Relaxed surfaces of SrPd2Si2 (I4/mmm)

Miller indices refer to the conventional cell with roughly a = 4.3 Å, c = 9.9 Å. A slab's termination, or an adsorbate's site, needn't be the most stable one. Unless it was free, the lattice is the bulk crystal's, which may come from another functional.

A (112) slab (6 Pd, 6 Si and 3 Sr atoms), relaxed in RPBE:
15
Lattice="5.9025 0 0 0 6.201 0 0 0 22.0135" pbc="T T F"
Si 3.262 0 7.882
Sr 4.365 3.1 8.169
Pd 1.394 1.427 8.547
Pd 1.394 4.774 8.547
Si 5.362 0 9.06
Si 1.605 3.1 10.282
Sr 2.645 0 11.007
Pd 5.596 1.628 11.007
Pd 5.596 4.573 11.007
Si 3.685 3.1 11.732
Si 5.831 0 12.954
Pd 3.896 1.427 13.466
Pd 3.896 4.774 13.466
Sr 0.925 3.1 13.845
Si 2.028 0 14.131

A (112) slab with H added as an adsorbate (1 H, 6 Pd, 6 Si and 3 Sr atoms), relaxed in RPBE with the first 9 atoms held:
16
Lattice="5.9025 0 0 0 6.201 0 0 0 22.0135" pbc="T T F"
Si 3.262 0 6.632
Sr 4.365 3.1 6.919
Pd 1.394 1.427 7.297
Pd 1.394 4.774 7.297
Si 5.362 0 7.81
Si 1.605 3.1 9.032
Sr 2.645 0 9.757
Pd 5.596 1.628 9.757
Pd 5.596 4.573 9.757
Si 3.683 3.101 10.444
Si 5.808 6.2 11.667
Pd 3.907 1.423 12.178
Pd 3.908 4.773 12.183
Sr 0.916 3.103 12.527
Si 2.068 0.001 12.931
H 1.54 6.179 14.366

A (112) slab with H added as an adsorbate (1 H, 6 Pd, 6 Si and 3 Sr atoms), relaxed in RPBE with the first 9 atoms held:
16
Lattice="5.9025 0 0 0 6.201 0 0 0 22.0135" pbc="T T F"
Si 3.262 0 6.632
Sr 4.365 3.1 6.919
Pd 1.394 1.427 7.297
Pd 1.394 4.774 7.297
Si 5.362 0 7.81
Si 1.605 3.1 9.032
Sr 2.645 0 9.757
Pd 5.596 1.628 9.757
Pd 5.596 4.573 9.757
Si 3.699 3.1 10.459
Si 5.811 0 11.74
Pd 3.913 1.495 12.32
Pd 3.913 4.706 12.32
Sr 0.956 3.1 12.634
Si 2.041 0 12.791
H 4.263 3.1 13.154

A (112) slab with CO added as an adsorbate (1 C, 1 O, 6 Pd, 6 Si and 3 Sr atoms), relaxed in RPBE with the first 9 atoms held:
17
Lattice="5.9025 0 0 0 6.201 0 0 0 22.0135" pbc="T T F"
Si 3.262 0 6.632
Sr 4.365 3.1 6.919
Pd 1.394 1.427 7.297
Pd 1.394 4.774 7.297
Si 5.362 0 7.81
Si 1.605 3.1 9.032
Sr 2.645 0 9.757
Pd 5.596 1.628 9.757
Pd 5.596 4.573 9.757
Si 3.665 3.1 10.422
Si 5.781 0 11.664
Pd 3.911 1.458 12.202
Pd 3.912 4.743 12.201
Sr 0.916 3.1 12.539
Si 2.07 0 12.872
C 1.204 6.183 14.464
O 0.703 6.171 15.529

A (112) slab with CO added as an adsorbate (1 C, 1 O, 6 Pd, 6 Si and 3 Sr atoms), relaxed in RPBE with the first 9 atoms held:
17
Lattice="5.9025 0 0 0 6.201 0 0 0 22.0135" pbc="T T F"
Si 3.262 0 6.632
Sr 4.365 3.1 6.919
Pd 1.394 1.427 7.297
Pd 1.394 4.774 7.297
Si 5.362 0 7.81
Si 1.605 3.1 9.032
Sr 2.645 0 9.757
Pd 5.596 1.628 9.757
Pd 5.596 4.573 9.757
Si 3.665 3.052 10.471
Si 5.817 0.009 11.673
Pd 3.896 4.787 12.138
Pd 3.939 1.502 12.517
Sr 0.949 3.089 12.61
Si 2.005 6.164 12.801
C 4.29 2.204 14.329
O 4.16 2.376 15.474
